Relaxed structures from a DFT study of gaseous WI3; name: tungsten triiodide

They can include metastable forms and fragments. An ion may have rearranged or come apart. Learned potentials proposed many of the starting structures.

The neutral form of WI3 (3 I and 1 W atoms, quartet), relaxed in ωB97X-D3(BJ):
4
pbc="F F F"
W 0 0.001 0
I -0.455 1.269 -2.172
I -1.822 -0.176 1.785
I 2.277 -1.094 0.387

The cation of WI3 (3 I and 1 W atoms, charge +1, triplet), relaxed in ωB97X-D3(BJ):
4
pbc="F F F"
W -0.083 0.032 -0.012
I -0.355 1.235 -2.168
I -1.719 -0.246 1.836
I 2.157 -1.022 0.343

The anion of WI3 (3 I and 1 W atoms, charge -1, quintet), relaxed in ωB97X-D3(BJ):
4
pbc="F F F"
W -0.169 -0.015 0.144
I -0.127 1.199 -2.225
I -2.042 -0.286 2.013
I 2.338 -0.898 0.068
